Relaxed structures: Fd-3m Co3O4(110) on R3c BiFeO3(11-20)

1 cell of Co3O4(110) on 1 of BiFeO3(11-20), with [1-10] along [1-10-1]; the film is strained by −1.3% and −2.0% in the plane and +1.8% along its normal. The learned potential PET-MAD placed the film on the substrate, for up to three pairs of terminations. DFT then relaxed up to 6 Å on each side of the interface, with the rest of the substrate held and the rest of the film rigid, and the same atoms of each slab alone.

The interface (Bi14Co48Fe14O106), relaxed in r2SCAN+rVV10:
182
Lattice="5.5861 0 0 0.056 7.88 0 0 0 56" pbc="T T F"
O 1.236 6.651 6.633
O 1.953 2.045 6.989
Bi 2.511 0.028 7.633
O 0.556 4.12 7.636
Bi 2.807 3.88 7.887
Fe 0.474 5.918 8.125
Fe 0.45 2.299 8.249
O 0.591 0.458 8.56
O 2.131 5.901 9.132
O 4.46 2.699 9.229
O 1.821 2.822 9.556
O 4.902 6.094 9.57
O 3.373 0.312 10.394
Fe 3.128 6.19 10.717
Bi 0.006 0.077 10.775
Fe 3.163 2.195 10.756
Bi 5.613 4.102 10.855
O 3.432 4.306 11.173
O 4.884 2.174 11.878
O 1.757 6.551 12.04
O 4.549 6.59 12.24
O 2.11 2.106 12.387
O 0.609 4.245 13.127
Bi 2.832 0.027 13.511
Fe 0.333 2.194 13.511
Bi 2.86 3.967 13.511
Fe 0.361 6.134 13.511
O 0.581 0.304 13.895
O 2.138 6.046 14.635
O 4.521 2.65 14.782
O 1.728 2.65 15.019
O 4.931 6.046 15.166
O 3.374 0.304 15.906
Bi 0.039 0.027 16.29
Fe 3.126 2.194 16.29
Bi 0.067 3.967 16.29
Fe 3.154 6.134 16.29
O 3.402 4.245 16.674
O 4.903 2.106 17.414
O 1.756 6.59 17.561
O 4.549 6.59 17.798
O 2.11 2.106 17.945
O 0.609 4.245 18.685
Bi 2.832 0.027 19.069
Fe 0.333 2.194 19.069
Bi 2.86 3.967 19.069
Fe 0.361 6.134 19.069
O 0.581 0.304 19.453
O 2.138 6.046 20.193
O 4.539 2.644 20.359
O 1.74 2.665 20.538
O 4.922 6.014 20.711
O 3.337 0.287 21.471
Bi 0.043 3.939 21.815
Bi 5.497 0.037 21.857
Fe 3.079 2.204 21.882
Fe 3.093 6.136 21.898
O 3.463 4.235 22.217
O 4.797 2.06 22.98
O 1.873 2.467 23.328
O 1.73 5.928 23.259
O 4.479 6.576 23.306
Bi 2.617 4.196 24.446
Fe 0.25 6.287 24.533
Fe 0.326 2.069 24.579
O 0.689 0.219 24.671
O 0.389 4.237 24.695
Bi 2.737 0.343 25.561
O 1.893 2.33 25.942
O 4.705 2.31 26.064
Co 4.948 4.135 26.271
O 5.004 6.047 26.316
O 2.208 6.11 26.285
O 0.982 0.134 27.616
Co 5.086 1.256 27.631
Co 2.17 3.114 27.631
Co 3.604 6.132 27.622
Co 0.837 6.154 27.6
O 3.495 0.149 27.671
O 3.72 4.246 27.683
O 0.647 4.252 27.66
O 5.014 6.062 28.892
O 2.224 6.23 28.881
Co 2.193 0.231 29.043
Co 5.001 4.177 29.088
O 2.195 2.112 29.236
O 4.994 2.296 29.244
O 0.944 0.314 30.496
O 3.429 0.315 30.513
Co 0.801 2.201 30.514
Co 3.594 2.199 30.513
O 0.665 4.091 30.512
O 3.754 4.09 30.514
Co 2.211 5.2 30.497
Co 5.032 7.098 30.496
O 2.194 2.1 31.794
O 4.989 2.302 31.794
Co 2.181 0.231 31.942
Co 5.002 4.171 31.942
O 5.015 6.04 32.091
O 2.224 6.242 32.091
O 0.927 0.13 33.387
O 3.433 0.13 33.387
Co 4.981 1.216 33.387
Co 2.202 3.186 33.387
O 0.669 4.272 33.387
O 3.75 4.272 33.387
Co 0.826 6.141 33.387
Co 3.619 6.141 33.387
O 5.015 6.04 34.682
O 2.224 6.242 34.682
Co 2.181 0.231 34.831
Co 5.002 4.171 34.831
O 2.194 2.1 34.98
O 4.989 2.302 34.98
O 0.929 0.333 36.276
O 3.434 0.333 36.276
Co 0.798 2.201 36.276
Co 3.591 2.201 36.276
O 0.668 4.07 36.276
O 3.748 4.07 36.276
Co 2.216 5.156 36.276
Co 5.023 7.126 36.276
O 2.194 2.1 37.571
O 4.989 2.302 37.571
Co 2.181 0.231 37.72
Co 5.002 4.171 37.72
O 5.015 6.04 37.869
O 2.224 6.242 37.869
O 0.927 0.13 39.165
O 3.433 0.13 39.165
Co 4.981 1.216 39.165
Co 2.202 3.186 39.165
O 0.669 4.272 39.165
O 3.75 4.272 39.165
Co 0.826 6.141 39.165
Co 3.619 6.141 39.165
O 5.015 6.04 40.46
O 2.224 6.242 40.46
Co 2.181 0.231 40.609
Co 5.002 4.171 40.609
O 2.194 2.1 40.758
O 4.989 2.302 40.758
O 0.929 0.333 42.053
O 3.434 0.333 42.053
Co 0.798 2.201 42.053
Co 3.591 2.201 42.053
O 0.668 4.07 42.053
O 3.748 4.07 42.053
Co 2.216 5.156 42.053
Co 5.023 7.126 42.053
O 2.194 2.1 43.349
O 4.989 2.302 43.349
Co 2.181 0.231 43.498
Co 5.002 4.171 43.498
O 5.015 6.04 43.647
O 2.224 6.242 43.647
O 0.927 0.13 44.942
O 3.433 0.13 44.942
Co 4.981 1.216 44.942
Co 2.202 3.186 44.942
O 0.669 4.272 44.942
O 3.75 4.272 44.942
Co 0.826 6.141 44.942
Co 3.619 6.141 44.942
O 5.015 6.04 46.238
O 2.224 6.242 46.238
Co 2.181 0.231 46.387
Co 5.002 4.171 46.387
O 2.194 2.1 46.536
O 4.989 2.302 46.536
O 0.929 0.333 47.831
O 3.434 0.333 47.831
Co 0.798 2.201 47.831
Co 3.591 2.201 47.831
O 0.668 4.07 47.831
O 3.748 4.07 47.831
Co 2.216 5.156 47.831
Co 5.023 7.126 47.831
O 2.194 2.1 49.127
Co 2.181 0.231 49.276
O 2.224 6.242 49.424
